Relaxed structures from a DFT study of interstitial H in amorphous In-Ga-Zn oxide (In:Ga:Zn = 3:1:1)

They can include metastable forms and reference structures, such as a clean host or a free molecule. Learned potentials proposed many of the starting structures, and made any amorphous part.

A periodic cell (Ga14HIn42O98Zn14, charge +1), relaxed in HSE06:
169
Lattice="13.011 0 0 0 13.011 0 0 0 13.011" pbc="T T T"
Zn 1.053 8.175 0.129
O 5.106 9.782 0.161
In 6.105 0.839 0.479
In 1.387 2.911 0.479
O 12.537 9.423 0.484
O 2.608 4.685 0.74
In 8.809 11.33 0.761
In 11.19 3.321 0.932
Zn 6.561 8.683 0.91
Ga 3.619 10.78 0.859
O 12.81 0.238 1.03
In 4.383 3.543 1.041
O 6.21 5.08 1.13
In 0.282 11.276 1.212
Zn 10.879 8.829 1.331
In 7.613 3.494 1.365
O 9.471 4.568 1.538
O 10.064 1.593 1.562
O 2.247 11.81 1.556
O 4.857 12.348 1.601
O 8.049 9.611 1.709
O 7.626 12.809 1.717
O 10.652 11.312 1.783
O 5.878 2.38 1.873
O 12.978 3.122 1.937
O 1.316 7.558 1.934
O 2.721 2.221 2.063
Zn 11.312 0.26 2.157
In 2.195 5.843 2.475
O 3.426 9.611 2.51
O 5.931 7.734 2.597
In 3.199 0.263 2.665
Zn 8.71 1.099 2.806
Ga 5.779 5.915 2.752
O 4.097 5.105 2.948
O 10.423 8.75 3.191
O 0.071 10.484 3.16
O 8.169 2.982 3.324
In 6.277 12.232 3.28
Ga 4.84 8.992 3.422
In 1.622 9.041 3.453
In 1.226 2.589 3.666
In 8.167 8.937 3.7
In 9.634 4.5 3.829
In 10.922 10.738 3.791
O 1.517 4.599 3.929
O 11.53 5.413 3.881
O 6.109 10.266 3.9
O 8.832 6.553 4.033
O 11.717 12.8 4.045
O 4.713 0.285 4.167
O 1.682 0.495 4.236
Zn 10.74 7.153 4.162
O 7.823 0.388 4.439
O 10.691 2.653 4.371
H 11.555 3.08 4.426
O 6.186 5.253 4.416
O 8.922 10.806 4.365
O 1.706 7.287 4.65
In 0.528 11.845 4.861
In 4.324 4.337 4.954
In 0.231 5.765 5.071
O 4.375 8.564 5.145
In 7.54 2.353 5.2
O 3.112 2.598 5.241
O 1.517 10.078 5.357
Ga 4.42 1.275 5.639
O 0.078 2.498 5.559
O 7.369 8.382 5.626
In 11.408 1.071 5.68
O 8.577 4.178 5.732
In 7.585 6.19 5.711
Ga 8.36 11.911 5.705
O 11.939 7.409 5.768
O 11.77 10.664 5.823
O 5.633 2.666 6.008
In 5.694 9.869 6.096
In 2.99 7.588 6.332
O 6.614 11.78 6.31
O 3.606 5.538 6.441
In 0.029 9.074 6.442
In 1.681 1.377 6.468
O 9.86 12.798 6.456
O 0.128 12.987 6.78
O 3.495 0.406 6.987
O 0.689 5.212 7.005
O 10.917 4.787 7.115
O 8.932 10.564 7.237
O 8.033 2.063 7.263
Ga 9.466 3.652 7.298
O 8.994 6.788 7.346
Ga 10.691 11.009 7.316
O 6.533 5.437 7.404
O 10.804 2.211 7.458
In 12.533 3.571 7.537
In 11.091 6.745 7.565
O 1.391 8.089 7.598
O 4.068 10.403 7.608
In 8.295 8.703 7.674
In 2.5 4.592 7.927
O 11.306 9.117 7.906
In 6.456 3.374 8.002
O 4.298 7.563 8.045
O 1.471 2.734 8.094
O 6.439 9.496 8.1
Zn 6.715 11.474 8.236
In 9.44 0.794 8.328
Ga 3.626 12.073 8.302
Ga 5.084 5.971 8.46
O 4.516 4.163 8.749
Zn 0.032 12.619 8.77
O 8.504 4.075 8.853
Ga 4.648 9.162 8.922
O 10.986 12.036 8.859
O 1.967 12.005 9.176
In 8.095 6.013 9.345
O 5.217 12.243 9.329
O 8.043 12.503 9.253
O 11.889 6.912 9.538
O 2.325 5.797 9.611
In 1.462 7.717 9.631
O 12.376 3.761 9.655
O 8.822 7.924 9.675
Ga 11.564 8.757 9.678
O 6.137 6.329 9.932
O 6.348 2.489 9.958
Zn 6.507 0.575 10.052
O 3.326 1.853 10.131
O 3.007 9.055 10.127
O 12.782 0.934 10.172
In 1.31 2.39 10.21
O 9.497 1.715 10.256
O 0.206 9.371 10.276
Zn 11.294 2.342 10.374
In 9.438 11.621 10.521
O 5.425 9.274 10.616
Ga 4.669 2.939 10.702
Zn 8.183 3.146 10.821
O 10.493 9.78 10.797
In 1.957 10.795 10.908
In 12.609 5.354 11.009
O 8.157 5.082 11.451
In 5.752 11.079 11.499
O 1.216 3.99 11.61
In 8.678 8.614 11.598
Zn 3.321 0.604 11.734
In 2.741 5.538 11.716
O 0.989 6.862 11.675
O 4.606 4.422 11.786
Ga 4.014 8.739 11.827
Zn 12.075 10.219 11.805
O 7.984 10.525 11.837
O 6.632 12.853 11.816
O 0.289 11.69 11.929
O 3.665 11.744 11.921
In 6.056 5.98 11.991
Ga 12.822 0.512 12.173
O 1.522 1.331 12.18
O 11.552 1.98 12.306
O 4.163 6.998 12.283
O 9.98 12.389 12.311
Zn 9.588 1.239 12.528
O 4.559 1.944 12.502
O 11.248 4.896 12.482
O 7.944 2.324 12.695
O 7.382 7.398 12.718
O 2.468 9.532 12.7
In 9.448 5.891 12.902
O 10.136 7.807 12.889

A periodic cell (Ga14HIn42O98Zn14, charge +1), relaxed in r2SCAN:
169
Lattice="13.011 0 0 0 13.011 0 0 0 13.011" pbc="T T T"
Zn 1.057 8.176 0.135
O 5.111 9.778 0.168
In 1.359 2.903 0.433
In 6.125 0.836 0.451
O 12.541 9.413 0.477
O 2.571 4.691 0.735
In 8.813 11.348 0.783
In 11.171 3.353 0.913
Zn 6.574 8.705 0.909
Ga 3.616 10.782 0.859
O 12.81 0.269 1.045
In 4.36 3.55 0.994
O 6.199 5.096 1.111
In 0.254 11.283 1.217
In 7.582 3.482 1.327
Zn 10.897 8.803 1.331
O 10.055 1.631 1.554
O 9.462 4.563 1.558
O 2.234 11.8 1.588
O 4.862 12.325 1.567
O 8.073 9.605 1.719
O 7.68 12.87 1.722
O 5.813 2.362 1.831
O 10.68 11.291 1.778
O 12.972 3.174 1.915
O 1.283 7.554 1.94
O 2.706 2.204 2.022
Zn 11.268 0.25 2.128
In 2.217 5.855 2.486
O 3.439 9.592 2.487
O 5.973 7.737 2.596
In 3.221 0.264 2.651
Ga 5.789 5.91 2.751
O 4.112 5.062 2.922
Zn 8.826 1.205 2.968
O 10.471 8.675 3.185
O 0.062 10.469 3.166
In 6.305 12.222 3.237
O 7.932 3.106 3.308
Ga 4.858 8.991 3.409
In 1.636 9.053 3.451
In 1.231 2.594 3.571
In 8.168 8.842 3.702
In 10.915 10.685 3.789
In 9.581 4.359 3.877
O 6.122 10.257 3.904
O 1.548 4.586 3.956
O 11.492 5.224 4.006
O 8.815 6.555 4.025
O 11.703 12.777 4.008
Zn 10.728 7.038 4.138
O 4.7 0.238 4.159
O 1.646 0.561 4.274
O 7.769 0.29 4.445
O 8.935 10.706 4.423
O 9.937 2.226 4.529
O 6.146 5.335 4.452
O 1.732 7.278 4.634
In 0.492 11.865 4.846
H 12.162 3.355 4.861
In 4.36 4.307 4.952
In 0.261 5.778 5.087
O 4.362 8.557 5.125
In 7.726 2.272 5.239
O 3.135 2.562 5.289
O 12.758 2.694 5.275
O 1.531 10.113 5.362
In 11.24 1.055 5.612
Ga 4.519 1.248 5.638
In 7.575 6.188 5.74
O 11.945 7.395 5.722
O 7.342 8.367 5.667
Ga 8.316 11.862 5.705
O 8.534 4.223 5.814
O 11.775 10.685 5.844
O 5.711 2.645 5.98
In 5.676 9.855 6.105
In 3.007 7.569 6.335
O 3.605 5.509 6.436
In 0.03 9.08 6.428
O 6.582 11.765 6.356
In 1.791 1.3 6.456
O 9.819 12.725 6.489
O 0.088 0.122 6.72
O 3.591 0.365 6.994
O 0.676 5.175 7.02
O 10.905 4.782 7.13
O 8.058 2.039 7.332
Ga 9.457 3.643 7.342
O 8.892 10.545 7.314
Ga 10.655 10.994 7.32
O 8.992 6.761 7.365
O 10.816 2.197 7.486
O 6.53 5.431 7.468
In 12.493 3.562 7.598
In 11.091 6.755 7.551
O 1.374 8.055 7.575
O 4.033 10.355 7.617
In 8.275 8.669 7.704
In 2.498 4.552 7.915
O 11.285 9.079 7.89
O 1.418 2.678 8.006
In 6.452 3.348 7.982
O 4.285 7.539 8.055
O 6.415 9.47 8.133
Zn 6.749 11.43 8.268
Ga 3.642 12.034 8.313
In 9.463 0.765 8.358
Ga 5.06 5.949 8.501
Zn 0.002 12.639 8.732
O 4.494 4.13 8.767
O 8.524 4.052 8.914
Ga 4.642 9.131 8.944
O 11.015 12.022 8.855
O 1.942 12.017 9.135
O 8.035 12.495 9.272
In 8.068 5.996 9.368
O 5.221 12.195 9.363
O 11.936 6.914 9.528
O 2.324 5.781 9.598
In 1.434 7.702 9.62
O 12.377 3.743 9.688
O 8.847 7.898 9.699
Ga 11.551 8.755 9.675
O 6.336 2.475 9.945
Zn 6.499 0.572 10.043
O 6.104 6.353 9.968
O 3.302 1.836 10.068
O 2.996 9.036 10.132
O 12.745 0.923 10.155
In 1.287 2.368 10.187
O 9.49 1.675 10.299
O 0.196 9.39 10.258
Zn 11.266 2.342 10.388
O 5.429 9.231 10.639
In 9.433 11.636 10.551
Ga 4.644 2.93 10.67
Zn 8.168 3.133 10.815
O 10.487 9.784 10.794
In 1.933 10.79 10.889
In 12.593 5.37 11.023
O 8.107 5.057 11.482
In 5.752 11.071 11.483
O 1.212 3.987 11.585
In 8.695 8.621 11.616
Zn 3.316 0.584 11.689
In 2.734 5.543 11.714
O 0.988 6.876 11.68
O 4.587 4.408 11.782
Ga 4.005 8.729 11.846
Zn 12.059 10.215 11.81
O 6.669 12.838 11.797
O 7.987 10.533 11.858
O 0.273 11.687 11.941
O 3.649 11.733 11.908
In 6.05 5.977 12.025
O 1.516 1.303 12.146
Ga 12.799 0.503 12.171
O 11.568 1.994 12.306
O 4.152 6.994 12.337
O 10.037 12.398 12.335
O 4.548 1.916 12.437
Zn 9.575 1.237 12.543
O 11.202 4.912 12.462
O 7.92 2.3 12.664
O 2.459 9.535 12.709
O 7.418 7.387 12.758
In 9.392 5.912 12.935
O 10.184 7.804 12.872

A periodic cell (Ga14HIn42O98Zn14, charge +1), relaxed in HSE06:
169
Lattice="13.011 0 0 0 13.011 0 0 0 13.011" pbc="T T T"
Zn 1.069 8.168 0.145
O 5.102 9.786 0.164
In 1.383 2.919 0.43
In 6.122 0.834 0.458
O 12.552 9.413 0.483
O 2.606 4.686 0.726
In 8.78 11.335 0.791
In 11.177 3.321 0.902
Zn 6.56 8.693 0.923
Ga 3.62 10.784 0.866
O 12.793 0.213 1.027
In 4.38 3.547 0.976
O 6.188 5.091 1.113
In 0.298 11.261 1.205
In 7.586 3.494 1.326
Zn 10.881 8.848 1.34
O 9.479 4.544 1.539
O 10.065 1.61 1.563
O 2.25 11.819 1.576
O 4.86 12.342 1.576
O 8.049 9.601 1.746
O 7.662 12.858 1.728
O 5.827 2.371 1.81
O 10.638 11.239 1.783
O 12.977 3.144 1.884
O 2.704 2.206 2.024
O 1.335 7.551 1.954
Zn 11.258 0.197 2.107
In 2.227 5.835 2.47
O 3.429 9.619 2.514
O 5.907 7.731 2.584
In 3.219 0.275 2.654
Ga 5.767 5.91 2.75
Zn 8.815 1.212 2.968
O 4.101 5.06 2.952
O 10.472 8.677 3.208
O 0.075 10.479 3.157
In 6.289 12.233 3.248
O 7.941 3.113 3.304
Ga 4.848 9.001 3.425
In 1.636 9.057 3.466
In 1.22 2.6 3.558
In 8.192 8.864 3.717
In 10.926 10.682 3.799
In 9.579 4.355 3.881
O 1.489 4.598 3.91
O 6.104 10.274 3.912
O 11.479 5.211 4.043
O 8.819 6.539 4.03
O 11.695 12.764 4.012
O 4.691 0.258 4.155
Zn 10.721 7.033 4.157
O 1.641 0.575 4.269
O 7.754 0.297 4.45
O 6.151 5.341 4.444
O 8.952 10.714 4.433
O 9.921 2.217 4.537
O 1.694 7.312 4.674
H 12.164 3.358 4.849
In 0.487 11.877 4.848
In 4.389 4.315 4.974
In 0.258 5.784 5.089
O 4.358 8.568 5.143
In 7.74 2.277 5.243
O 12.748 2.683 5.247
O 3.143 2.583 5.297
O 1.505 10.128 5.36
In 11.233 1.056 5.605
Ga 4.513 1.264 5.635
O 7.353 8.366 5.648
In 7.581 6.186 5.732
O 11.939 7.386 5.747
Ga 8.322 11.868 5.703
O 8.55 4.224 5.815
O 11.779 10.675 5.85
O 5.723 2.642 5.98
In 5.687 9.856 6.102
In 3.006 7.571 6.341
In 1.791 1.319 6.447
O 3.575 5.513 6.418
In 0.034 9.068 6.423
O 6.598 11.748 6.357
O 9.819 12.728 6.495
O 0.101 0.135 6.707
O 3.581 0.374 6.982
O 0.67 5.144 6.995
O 10.894 4.786 7.221
O 8.067 2.049 7.334
O 8.905 10.531 7.315
Ga 10.66 10.987 7.323
Ga 9.451 3.639 7.353
O 6.51 5.421 7.426
O 8.98 6.774 7.373
O 10.82 2.197 7.478
In 12.488 3.563 7.614
In 11.075 6.764 7.563
O 1.377 8.061 7.58
O 4.049 10.364 7.614
In 8.269 8.672 7.703
In 2.491 4.562 7.908
O 11.301 9.075 7.896
O 1.419 2.687 8.002
In 6.457 3.359 7.979
O 4.273 7.528 8.071
O 6.414 9.458 8.119
Zn 6.748 11.427 8.269
Ga 3.646 12.04 8.301
In 9.466 0.761 8.357
Ga 5.078 5.949 8.49
O 4.489 4.146 8.75
Zn 0.011 12.643 8.724
O 8.488 4.067 8.905
Ga 4.637 9.135 8.934
O 11.016 12.019 8.852
O 1.954 12.004 9.128
O 5.225 12.205 9.346
O 8.053 12.483 9.28
In 8.091 6.004 9.384
O 11.909 6.907 9.54
O 2.279 5.77 9.593
In 1.447 7.707 9.618
O 12.405 3.732 9.701
O 8.83 7.907 9.704
Ga 11.558 8.751 9.676
O 6.327 2.473 9.93
Zn 6.51 0.565 10.047
O 6.128 6.323 9.954
O 3.292 1.861 10.082
O 2.99 9.042 10.131
O 12.774 0.924 10.156
In 1.288 2.382 10.189
O 9.495 1.696 10.272
O 0.202 9.37 10.262
Zn 11.284 2.323 10.392
O 5.41 9.259 10.628
In 9.429 11.609 10.559
Ga 4.65 2.935 10.665
Zn 8.168 3.139 10.812
O 10.496 9.776 10.801
In 1.946 10.793 10.881
In 12.616 5.368 11.016
O 8.144 5.08 11.485
In 5.737 11.075 11.49
O 1.23 3.992 11.591
In 8.684 8.609 11.622
Zn 3.313 0.599 11.698
In 2.744 5.541 11.696
O 0.999 6.867 11.68
O 4.597 4.416 11.768
Ga 4.002 8.739 11.84
Zn 12.084 10.202 11.806
O 6.645 12.834 11.806
O 7.982 10.515 11.865
O 0.293 11.68 11.922
O 3.646 11.74 11.896
In 6.053 5.985 12.013
Ga 12.818 0.496 12.17
O 1.514 1.319 12.159
O 11.559 1.964 12.306
O 4.153 6.996 12.289
O 9.983 12.383 12.34
O 4.56 1.925 12.437
Zn 9.569 1.228 12.547
O 11.243 4.901 12.467
O 7.931 2.317 12.668
O 7.381 7.404 12.737
O 2.464 9.54 12.709
In 9.444 5.891 12.928
O 10.143 7.804 12.907

A periodic cell (Ga14HIn42O98Zn14, charge -1), relaxed in r2SCAN:
169
Lattice="13.011 0 0 0 13.011 0 0 0 13.011" pbc="T T T"
Zn 1.077 8.172 0.111
O 5.085 9.783 0.147
In 6.13 0.844 0.461
In 1.351 2.868 0.456
O 12.548 9.374 0.515
O 2.556 4.677 0.736
Ga 3.599 10.807 0.844
In 8.861 11.341 0.806
In 11.165 3.385 0.885
Zn 6.542 8.712 0.905
O 12.829 0.312 1.045
In 4.339 3.539 1.041
O 6.194 5.099 1.109
In 0.18 11.298 1.237
In 7.589 3.493 1.334
Zn 11.221 8.204 1.402
O 9.451 4.565 1.51
O 2.196 11.82 1.527
O 10.046 1.678 1.554
O 4.849 12.338 1.561
O 7.938 9.714 1.745
O 7.685 12.883 1.718
O 5.824 2.368 1.846
O 10.709 11.473 1.798
O 12.943 3.168 1.915
O 1.502 7.591 1.881
O 2.668 2.207 2.056
H 11.707 6.814 2.074
Zn 11.309 0.361 2.173
In 2.207 5.825 2.506
O 3.45 9.692 2.517
O 5.91 7.732 2.567
In 3.182 0.252 2.661
Ga 5.784 5.906 2.752
O 4.117 5.026 2.914
Zn 8.821 1.204 2.97
O 10.335 8.77 3.186
O 0.06 10.451 3.17
In 6.3 12.22 3.225
O 7.941 3.121 3.319
In 1.649 9.043 3.431
Ga 4.848 9.002 3.408
In 1.109 2.568 3.635
In 8.204 8.908 3.697
In 10.899 10.72 3.743
Zn 10.788 6.999 3.837
In 9.621 4.313 3.915
O 6.095 10.272 3.932
O 1.547 4.552 3.957
O 11.49 5.163 3.999
O 8.848 6.476 3.989
O 11.755 12.811 4.028
O 4.692 0.23 4.158
O 1.661 0.495 4.236
O 7.731 0.317 4.444
O 8.907 10.807 4.386
O 9.923 2.185 4.535
O 6.129 5.348 4.461
O 1.705 7.237 4.598
In 4.351 4.282 4.948
In 0.502 11.832 4.875
In 0.206 5.7 5.066
O 4.352 8.546 5.122
In 7.714 2.274 5.252
O 3.143 2.558 5.271
O 1.533 10.056 5.351
O 0.015 2.482 5.534
In 11.32 1.122 5.611
Ga 4.475 1.238 5.639
O 11.925 7.37 5.647
O 7.364 8.374 5.63
In 7.615 6.185 5.701
Ga 8.313 11.913 5.704
O 8.533 4.2 5.844
O 11.751 10.654 5.801
O 5.699 2.63 5.992
In 5.667 9.869 6.092
In 2.97 7.552 6.304
In 1.686 1.343 6.421
O 3.616 5.508 6.434
In 13.005 9.034 6.367
O 6.58 11.783 6.365
O 9.848 12.749 6.469
O 0.134 12.959 6.785
O 3.517 0.377 6.986
O 0.688 5.204 7.017
O 10.914 4.769 7.159
O 8.896 10.562 7.287
Ga 10.661 11.023 7.279
O 8.039 2.023 7.351
Ga 9.469 3.634 7.367
O 8.993 6.766 7.351
O 10.807 2.194 7.507
In 12.534 3.532 7.506
O 6.544 5.452 7.454
In 11.095 6.753 7.487
O 1.357 8.068 7.561
O 4.03 10.382 7.606
In 8.284 8.683 7.671
In 2.502 4.55 7.914
O 11.275 9.073 7.862
In 6.446 3.357 7.978
O 4.26 7.548 8.033
O 1.469 2.689 8.062
O 6.408 9.464 8.104
In 9.465 0.754 8.349
Zn 6.736 11.428 8.267
Ga 3.621 12.06 8.308
Ga 5.057 5.964 8.466
Zn 0.017 12.607 8.745
O 4.504 4.146 8.753
O 8.51 4.06 8.918
Ga 4.62 9.143 8.921
O 10.99 12.009 8.854
O 1.957 12.012 9.187
In 8.045 6.012 9.34
O 5.213 12.213 9.346
O 8.027 12.491 9.269
O 11.93 6.914 9.49
O 12.392 3.722 9.634
O 2.306 5.773 9.601
In 1.424 7.698 9.601
Ga 11.547 8.755 9.646
O 8.801 7.92 9.676
Zn 6.497 0.579 10.026
O 6.332 2.484 9.952
O 6.081 6.366 9.95
O 3.317 1.832 10.091
O 2.983 9.036 10.114
O 12.741 0.9 10.157
In 1.285 2.36 10.186
O 9.488 1.682 10.289
O 0.183 9.376 10.267
Zn 11.271 2.345 10.364
In 9.442 11.632 10.539
O 5.417 9.253 10.612
Ga 4.65 2.923 10.701
Zn 8.167 3.138 10.813
O 10.483 9.777 10.772
In 1.907 10.785 10.914
In 12.593 5.351 10.963
O 8.077 5.069 11.464
In 5.754 11.077 11.486
O 1.194 3.971 11.597
In 8.677 8.632 11.604
Zn 3.315 0.583 11.699
In 2.715 5.531 11.722
O 0.971 6.865 11.665
O 4.577 4.413 11.783
Ga 3.999 8.736 11.822
O 7.984 10.549 11.847
O 6.638 12.86 11.787
Zn 12.024 10.136 11.86
O 3.648 11.736 11.906
In 6.038 5.981 12.013
O 0.215 11.658 11.957
O 1.509 1.29 12.136
Ga 12.783 0.492 12.165
O 11.557 1.991 12.29
O 4.136 6.998 12.306
O 10.027 12.405 12.322
O 11.174 4.876 12.369
O 4.536 1.924 12.469
Zn 9.576 1.244 12.55
O 7.912 2.305 12.662
O 7.379 7.414 12.742
O 2.456 9.54 12.682
O 10.168 7.791 12.798
In 9.399 5.907 12.897

A periodic cell (Ga14HIn42O98Zn14, charge -1), relaxed in HSE06:
169
Lattice="13.011 0 0 0 13.011 0 0 0 13.011" pbc="T T T"
Zn 1.08 8.161 0.117
O 5.069 9.793 0.142
In 6.13 0.851 0.472
In 1.379 2.889 0.456
O 12.543 9.369 0.513
O 2.589 4.678 0.731
Ga 3.594 10.807 0.846
In 8.835 11.346 0.81
In 11.178 3.348 0.877
Zn 6.524 8.708 0.914
O 12.815 0.256 1.031
In 4.356 3.546 1.052
O 6.195 5.1 1.117
In 0.206 11.271 1.228
In 7.6 3.508 1.342
Zn 11.173 8.237 1.413
O 9.476 4.534 1.466
O 2.201 11.82 1.532
O 10.056 1.656 1.562
O 4.838 12.358 1.572
O 7.911 9.73 1.748
O 7.662 12.88 1.728
O 5.84 2.383 1.834
O 10.667 11.448 1.812
O 12.952 3.128 1.892
O 1.514 7.582 1.892
O 2.67 2.21 2.059
H 11.694 6.848 2.109
Zn 11.305 0.318 2.163
In 2.222 5.82 2.493
O 3.438 9.695 2.531
O 5.86 7.734 2.564
In 3.169 0.259 2.662
Ga 5.777 5.912 2.754
O 4.116 5.026 2.93
Zn 8.809 1.213 2.974
O 10.286 8.777 3.227
O 0.06 10.449 3.16
In 6.276 12.249 3.236
O 7.964 3.116 3.319
In 1.641 9.042 3.436
Ga 4.837 9.013 3.422
In 1.105 2.578 3.632
In 8.184 9.018 3.709
Zn 10.767 6.977 3.829
In 10.908 10.718 3.75
In 9.645 4.288 3.946
O 1.512 4.564 3.915
O 6.085 10.293 3.932
O 11.505 5.141 4.032
O 8.879 6.357 3.997
O 11.755 12.802 4.04
O 4.673 0.248 4.158
O 1.653 0.505 4.23
O 8.923 10.867 4.387
O 7.704 0.337 4.457
O 6.129 5.359 4.459
O 9.921 2.17 4.552
O 1.701 7.256 4.612
In 0.497 11.84 4.876
In 4.371 4.294 4.963
In 0.215 5.713 5.06
O 4.354 8.57 5.14
In 7.72 2.281 5.264
O 3.146 2.583 5.276
O 1.504 10.065 5.342
O 0.014 2.472 5.531
In 11.321 1.118 5.616
Ga 4.465 1.259 5.638
O 7.389 8.372 5.59
In 7.639 6.173 5.683
O 11.932 7.366 5.665
Ga 8.314 11.944 5.711
O 11.751 10.65 5.808
O 8.544 4.18 5.867
O 5.704 2.635 5.992
In 5.676 9.875 6.093
In 2.971 7.558 6.303
In 1.683 1.358 6.415
O 3.592 5.519 6.412
In 13.004 9.03 6.368
O 6.592 11.769 6.369
O 9.846 12.757 6.488
O 0.15 12.964 6.779
O 3.509 0.389 6.978
O 0.688 5.18 6.992
O 10.907 4.766 7.243
O 8.993 6.781 7.343
O 8.905 10.548 7.279
Ga 10.661 11.02 7.282
O 8.031 2.019 7.366
Ga 9.466 3.623 7.392
O 6.549 5.458 7.428
O 10.81 2.19 7.51
In 12.534 3.533 7.509
In 11.09 6.753 7.484
O 1.364 8.075 7.557
O 4.049 10.394 7.605
In 8.285 8.683 7.657
In 2.501 4.56 7.902
O 11.287 9.069 7.864
In 6.446 3.369 7.979
O 4.252 7.544 8.039
O 1.476 2.699 8.057
O 6.411 9.448 8.083
Zn 6.734 11.422 8.272
Ga 3.628 12.07 8.299
In 9.462 0.753 8.359
Ga 5.073 5.968 8.448
O 4.504 4.166 8.712
Zn 0.03 12.607 8.742
O 8.477 4.069 8.917
Ga 4.615 9.146 8.91
O 10.987 12.001 8.858
O 1.97 11.997 9.182
In 8.05 6.019 9.331
O 5.218 12.224 9.332
O 8.044 12.476 9.281
O 11.918 6.905 9.487
O 12.423 3.707 9.64
O 2.27 5.765 9.591
In 1.436 7.701 9.592
Ga 11.554 8.744 9.64
O 8.781 7.923 9.669
O 6.32 2.481 9.947
O 6.095 6.345 9.937
Zn 6.509 0.57 10.031
O 3.314 1.85 10.113
O 2.978 9.037 10.108
O 12.775 0.9 10.159
In 1.293 2.372 10.184
O 9.494 1.705 10.273
O 0.189 9.358 10.262
Zn 11.293 2.326 10.366
In 9.441 11.596 10.542
O 5.396 9.284 10.6
Ga 4.661 2.908 10.731
Zn 8.161 3.145 10.814
O 10.489 9.755 10.775
In 12.627 5.345 10.945
In 1.919 10.783 10.906
O 8.103 5.092 11.461
In 5.743 11.079 11.499
O 1.222 3.972 11.597
In 8.655 8.613 11.599
Zn 3.308 0.592 11.717
In 2.729 5.529 11.702
O 0.983 6.856 11.658
O 4.59 4.42 11.772
Ga 3.994 8.742 11.813
Zn 12.046 10.127 11.845
O 7.98 10.53 11.841
O 6.606 12.858 11.801
O 0.233 11.65 11.94
O 3.64 11.739 11.904
In 6.04 5.987 11.999
Ga 12.806 0.485 12.167
O 1.507 1.308 12.153
O 11.552 1.959 12.291
O 4.135 6.999 12.263
O 9.974 12.391 12.319
O 11.236 4.858 12.369
O 4.54 1.933 12.486
Zn 9.571 1.238 12.551
O 7.915 2.319 12.672
O 7.32 7.448 12.707
O 2.455 9.539 12.677
O 10.117 7.774 12.819
In 9.463 5.864 12.867
